Relaxed structures from a DFT study of these cases, among others:
- a parallel bilayer of HfS2 on GaS in AbbA BcA stacking; sites lettered from the bottom, anions in capitals, strained to a common lattice
- a parallel bilayer of HfS2 on GaS in AbbA CaB stacking; sites lettered from the bottom, anions in capitals, strained to a common lattice
- a parallel bilayer of HfS2 on GaS midway between AbbA BcA and AbbA CaB stacking; sites lettered from the bottom, anions in capitals, strained to a common lattice
- a parallel bilayer of HfS2 on GaS in AbbA AbC stacking; sites lettered from the bottom, anions in capitals, strained to a common lattice
- a parallel bilayer of HfS2 on GaS sliding from AbbA BcA to AbbA CaB stacking; sites lettered from the bottom, anions in capitals, strained to a common lattice
- a parallel bilayer of HfS2 on GaS with its upper layer shifted 1/6 of the cell's long diagonal from AbbA AbC stacking; sites lettered from the bottom, anions in capitals, strained to a common lattice
- a parallel bilayer of HfS2 on GaS with its upper layer shifted 5/12 of the cell's long diagonal from AbbA AbC stacking; sites lettered from the bottom, anions in capitals, strained to a common lattice
- a parallel bilayer of HfS2 on GaS with its upper layer shifted 7/12 of the cell's long diagonal from AbbA AbC stacking; sites lettered from the bottom, anions in capitals, strained to a common lattice

They can include metastable forms, forms that only their symmetry keeps from distorting, and reference structures, such as a clean host or a free molecule. Many lattices were held, and may come from another functional.

A free-standing sheet (2 Ga, 1 Hf and 4 S atoms), relaxed in r2SCAN+rVV10:
7
Lattice="3.1179 -1.8001 0 3.1179 1.8001 0 0 0 25" pbc="T T F"
S 0 0 6.931
Ga 2.079 0 7.997
Ga 2.079 0 10.435
S 0 0 11.5
S 0 0 15.186
Hf 2.079 0 16.636
S 4.157 0 18.086

A free-standing sheet (2 Ga, 1 Hf and 4 S atoms), relaxed in r2SCAN+rVV10 with the layers' lateral shift held:
7
Lattice="3.1179 -1.8001 0 3.1179 1.8001 0 0 0 25" pbc="T T F"
S 0.009 0 7.049
Ga 2.088 0 8.114
Ga 2.071 0 10.553
S 6.225 0 11.617
S 1.042 0 15.056
Hf 3.116 0 16.505
S 5.195 0 17.956

A free-standing sheet (2 Ga, 1 Hf and 4 S atoms), relaxed in r2SCAN+rVV10:
7
Lattice="3.1179 -1.8001 0 3.1179 1.8001 0 0 0 25" pbc="T T F"
S 0 0 7.227
Ga 2.079 0 8.293
Ga 2.079 0 10.731
S 0 0 11.795
S 2.079 0 14.904
Hf 4.157 0 16.354
S 0 0 17.804

A free-standing sheet (2 Ga, 1 Hf and 4 S atoms), relaxed in r2SCAN+rVV10 with the layers' lateral shift held:
7
Lattice="3.1179 -1.8001 0 3.1179 1.8001 0 0 0 25" pbc="T T F"
S 6.231 0 7.193
Ga 2.074 0 8.259
Ga 2.083 0 10.697
S 0.005 0 11.761
S 2.597 0 14.926
Hf 4.678 0 16.376
S 0.52 0 17.826

A free-standing sheet (2 Ga, 1 Hf and 4 S atoms), relaxed in r2SCAN+rVV10 with the layers' lateral shift held:
7
Lattice="3.1179 -1.8001 0 3.1179 1.8001 0 0 0 25" pbc="T T F"
S 6.234 0 7.164
Ga 2.077 0 8.229
Ga 2.081 0 10.668
S 0.002 0 11.732
S 3.118 0 14.958
Hf 5.197 0 16.408
S 1.04 0 17.858

A free-standing sheet (2 Ga, 1 Hf and 4 S atoms), relaxed in r2SCAN+rVV10 with the layers' lateral shift held:
7
Lattice="3.1179 -1.8001 0 3.1179 1.8001 0 0 0 25" pbc="T T F"
S 0.002 0 7.176
Ga 2.08 0 8.241
Ga 2.078 0 10.68
S 6.233 0 11.744
S 3.638 0 14.949
Hf 5.715 0 16.399
S 1.559 0 17.849

A free-standing sheet (2 Ga, 1 Hf and 4 S atoms), relaxed in r2SCAN+rVV10:
7
Lattice="3.1179 -1.8001 0 3.1179 1.8001 0 0 0 25" pbc="T T F"
S 0 0 7.203
Ga 2.079 0 8.268
Ga 2.079 0 10.707
S 0 0 11.771
S 4.157 0 14.936
Hf 0 0 16.386
S 2.079 0 17.836

A free-standing sheet (2 Ga, 1 Hf and 4 S atoms), relaxed in r2SCAN+rVV10 with the layers' lateral shift held:
7
Lattice="3.1179 -1.8001 0 3.1179 1.8001 0 0 0 25" pbc="T T F"
S 6.228 0 7.042
Ga 2.071 0 8.108
Ga 2.084 0 10.546
S 0.009 0 11.611
S 5.194 0 15.065
Hf 1.041 0 16.514
S 3.119 0 17.964

A free-standing sheet (2 Ga, 1 Hf and 4 S atoms), relaxed in rev-vdW-DF2:
7
Lattice="3.125 -1.8042 0 3.125 1.8042 0 0 0 25" pbc="T T F"
S 0 0 6.929
Ga 2.083 0 8.018
Ga 2.083 0 10.472
S 0 0 11.563
S 0 0 15.161
Hf 2.083 0 16.619
S 4.167 0 18.077

A free-standing sheet (2 Ga, 1 Hf and 4 S atoms), relaxed in rev-vdW-DF2 with the layers' lateral shift held:
7
Lattice="3.125 -1.8042 0 3.125 1.8042 0 0 0 25" pbc="T T F"
S 0.012 0 7.043
Ga 2.095 0 8.132
Ga 2.073 0 10.586
S 6.236 0 11.676
S 1.044 0 15.035
Hf 3.123 0 16.493
S 5.208 0 17.951

A free-standing sheet (2 Ga, 1 Hf and 4 S atoms), relaxed in rev-vdW-DF2:
7
Lattice="3.125 -1.8042 0 3.125 1.8042 0 0 0 25" pbc="T T F"
S 0 0 7.212
Ga 2.083 0 8.302
Ga 2.083 0 10.756
S 0 0 11.846
S 2.083 0 14.894
Hf 4.167 0 16.353
S 0 0 17.811

A free-standing sheet (2 Ga, 1 Hf and 4 S atoms), relaxed in rev-vdW-DF2 with the layers' lateral shift held:
7
Lattice="3.125 -1.8042 0 3.125 1.8042 0 0 0 25" pbc="T T F"
S 6.242 0 7.18
Ga 2.076 0 8.27
Ga 2.09 0 10.724
S 0.008 0 11.814
S 2.603 0 14.914
Hf 4.688 0 16.373
S 0.522 0 17.831

A free-standing sheet (2 Ga, 1 Hf and 4 S atoms), relaxed in rev-vdW-DF2 with the layers' lateral shift held:
7
Lattice="3.125 -1.8042 0 3.125 1.8042 0 0 0 25" pbc="T T F"
S 6.247 0 7.151
Ga 2.08 0 8.24
Ga 2.087 0 10.694
S 0.003 0 11.785
S 3.125 0 14.946
Hf 5.208 0 16.405
S 1.042 0 17.863

A free-standing sheet (2 Ga, 1 Hf and 4 S atoms), relaxed in rev-vdW-DF2 with the layers' lateral shift held:
7
Lattice="3.125 -1.8042 0 3.125 1.8042 0 0 0 25" pbc="T T F"
S 0.002 0 7.164
Ga 2.086 0 8.253
Ga 2.082 0 10.707
S 6.247 0 11.797
S 3.647 0 14.936
Hf 5.728 0 16.395
S 1.562 0 17.853

A free-standing sheet (2 Ga, 1 Hf and 4 S atoms), relaxed in rev-vdW-DF2:
7
Lattice="3.125 -1.8042 0 3.125 1.8042 0 0 0 25" pbc="T T F"
S 0 0 7.191
Ga 2.083 0 8.28
Ga 2.083 0 10.734
S 0 0 11.824
S 4.167 0 14.923
Hf 0 0 16.382
S 2.083 0 17.839

A free-standing sheet (2 Ga, 1 Hf and 4 S atoms), relaxed in rev-vdW-DF2 with the layers' lateral shift held:
7
Lattice="3.125 -1.8042 0 3.125 1.8042 0 0 0 25" pbc="T T F"
S 6.24 0 7.035
Ga 2.074 0 8.124
Ga 2.091 0 10.578
S 0.012 0 11.668
S 5.206 0 15.045
Hf 1.043 0 16.503
S 3.126 0 17.961

A free-standing sheet (2 Ga, 1 Hf and 4 S atoms), relaxed in optB86b-vdW:
7
Lattice="3.1193 -1.8009 0 3.1193 1.8009 0 0 0 25" pbc="T T F"
S 0 0 6.928
Ga 2.08 0 8.02
Ga 2.08 0 10.469
S 0 0 11.562
S 0 0 15.155
Hf 2.08 0 16.615
S 4.159 0 18.076

A free-standing sheet (2 Ga, 1 Hf and 4 S atoms), relaxed in optB86b-vdW with the layers' lateral shift held:
7
Lattice="3.1193 -1.8009 0 3.1193 1.8009 0 0 0 25" pbc="T T F"
S 0.013 0 7.04
Ga 2.092 0 8.132
Ga 2.069 0 10.581
S 6.224 0 11.673
S 1.043 0 15.032
Hf 3.117 0 16.493
S 5.198 0 17.954

A free-standing sheet (2 Ga, 1 Hf and 4 S atoms), relaxed in optB86b-vdW:
7
Lattice="3.1193 -1.8009 0 3.1193 1.8009 0 0 0 25" pbc="T T F"
S 0 0 7.209
Ga 2.08 0 8.3
Ga 2.08 0 10.75
S 0 0 11.842
S 2.08 0 14.892
Hf 4.159 0 16.354
S 0 0 17.815

A free-standing sheet (2 Ga, 1 Hf and 4 S atoms), relaxed in optB86b-vdW with the layers' lateral shift held:
7
Lattice="3.1193 -1.8009 0 3.1193 1.8009 0 0 0 25" pbc="T T F"
S 6.231 0 7.176
Ga 2.072 0 8.268
Ga 2.087 0 10.717
S 0.008 0 11.809
S 2.598 0 14.912
Hf 4.68 0 16.374
S 0.521 0 17.835

A free-standing sheet (2 Ga, 1 Hf and 4 S atoms), relaxed in optB86b-vdW with the layers' lateral shift held:
7
Lattice="3.1193 -1.8009 0 3.1193 1.8009 0 0 0 25" pbc="T T F"
S 6.235 0 7.146
Ga 2.076 0 8.237
Ga 2.083 0 10.687
S 0.003 0 11.779
S 3.119 0 14.945
Hf 5.199 0 16.407
S 1.04 0 17.868

A free-standing sheet (2 Ga, 1 Hf and 4 S atoms), relaxed in optB86b-vdW with the layers' lateral shift held:
7
Lattice="3.1193 -1.8009 0 3.1193 1.8009 0 0 0 25" pbc="T T F"
S 0.003 0 7.159
Ga 2.082 0 8.25
Ga 2.078 0 10.7
S 6.235 0 11.792
S 3.64 0 14.936
Hf 5.718 0 16.398
S 1.559 0 17.858

A free-standing sheet (2 Ga, 1 Hf and 4 S atoms), relaxed in optB86b-vdW:
7
Lattice="3.1193 -1.8009 0 3.1193 1.8009 0 0 0 25" pbc="T T F"
S 0 0 7.188
Ga 2.08 0 8.279
Ga 2.08 0 10.729
S 0 0 11.82
S 4.159 0 14.92
Hf 0 0 16.383
S 2.08 0 17.843

A free-standing sheet (2 Ga, 1 Hf and 4 S atoms), relaxed in optB86b-vdW with the layers' lateral shift held:
7
Lattice="3.1193 -1.8009 0 3.1193 1.8009 0 0 0 25" pbc="T T F"
S 6.228 0 7.032
Ga 2.069 0 8.124
Ga 2.088 0 10.574
S 0.012 0 11.665
S 5.196 0 15.042
Hf 1.042 0 16.503
S 3.12 0 17.964

A free-standing sheet (2 Ga, 1 Hf and 4 S atoms), relaxed in LDA:
7
Lattice="3.072 -1.7736 0 3.072 1.7736 0 0 0 25" pbc="T T F"
S 0 0 7.008
Ga 2.048 0 8.083
Ga 2.048 0 10.493
S 0 0 11.569
S 0 0 15.083
Hf 2.048 0 16.534
S 4.096 0 17.985

A free-standing sheet (2 Ga, 1 Hf and 4 S atoms), relaxed in LDA with the layers' lateral shift held:
7
Lattice="3.072 -1.7736 0 3.072 1.7736 0 0 0 25" pbc="T T F"
S 0.009 0 7.124
Ga 2.057 0 8.2
Ga 2.04 0 10.61
S 6.134 0 11.686
S 1.025 0 14.952
Hf 3.071 0 16.404
S 5.12 0 17.855

A free-standing sheet (2 Ga, 1 Hf and 4 S atoms), relaxed in LDA:
7
Lattice="3.072 -1.7736 0 3.072 1.7736 0 0 0 25" pbc="T T F"
S 0 0 7.312
Ga 2.048 0 8.387
Ga 2.048 0 10.797
S 0 0 11.874
S 2.048 0 14.783
Hf 4.096 0 16.238
S 0 0 17.689

A free-standing sheet (2 Ga, 1 Hf and 4 S atoms), relaxed in LDA with the layers' lateral shift held:
7
Lattice="3.072 -1.7736 0 3.072 1.7736 0 0 0 25" pbc="T T F"
S 6.137 0 7.277
Ga 2.041 0 8.352
Ga 2.054 0 10.762
S 0.007 0 11.839
S 2.559 0 14.808
Hf 4.608 0 16.263
S 0.513 0 17.713

A free-standing sheet (2 Ga, 1 Hf and 4 S atoms), relaxed in LDA with the layers' lateral shift held:
7
Lattice="3.072 -1.7736 0 3.072 1.7736 0 0 0 25" pbc="T T F"
S 6.14 0 7.239
Ga 2.044 0 8.315
Ga 2.052 0 10.725
S 0.004 0 11.802
S 3.072 0 14.851
Hf 5.12 0 16.305
S 1.024 0 17.755

A free-standing sheet (2 Ga, 1 Hf and 4 S atoms), relaxed in LDA with the layers' lateral shift held:
7
Lattice="3.072 -1.7736 0 3.072 1.7736 0 0 0 25" pbc="T T F"
S 0.001 0 7.246
Ga 2.049 0 8.321
Ga 2.048 0 10.731
S 6.143 0 11.808
S 3.584 0 14.85
Hf 5.632 0 16.304
S 1.536 0 17.754

A free-standing sheet (2 Ga, 1 Hf and 4 S atoms), relaxed in LDA:
7
Lattice="3.072 -1.7736 0 3.072 1.7736 0 0 0 25" pbc="T T F"
S 0 0 7.276
Ga 2.048 0 8.352
Ga 2.048 0 10.762
S 0 0 11.838
S 4.096 0 14.831
Hf 0 0 16.286
S 2.048 0 17.735

A free-standing sheet (2 Ga, 1 Hf and 4 S atoms), relaxed in LDA with the layers' lateral shift held:
7
Lattice="3.072 -1.7736 0 3.072 1.7736 0 0 0 25" pbc="T T F"
S 6.138 0 7.112
Ga 2.043 0 8.187
Ga 2.052 0 10.597
S 0.007 0 11.674
S 5.119 0 14.969
Hf 1.025 0 16.421
S 3.072 0 17.872

A free-standing sheet (2 Ga, 1 Hf and 4 S atoms), relaxed in r2SCAN+rVV10 with the layers' lateral shift held:
7
Lattice="3.1179 -1.8001 0 3.1179 1.8001 0 0 0 25" pbc="T T F"
S 3.117 1.791 7.111
Ga 2.077 -0.008 8.177
Ga 2.08 0.007 10.615
S 3.119 -1.79 11.68
S 3.118 0.447 15.002
Hf 5.197 0.452 16.452
S 1.039 0.451 17.902
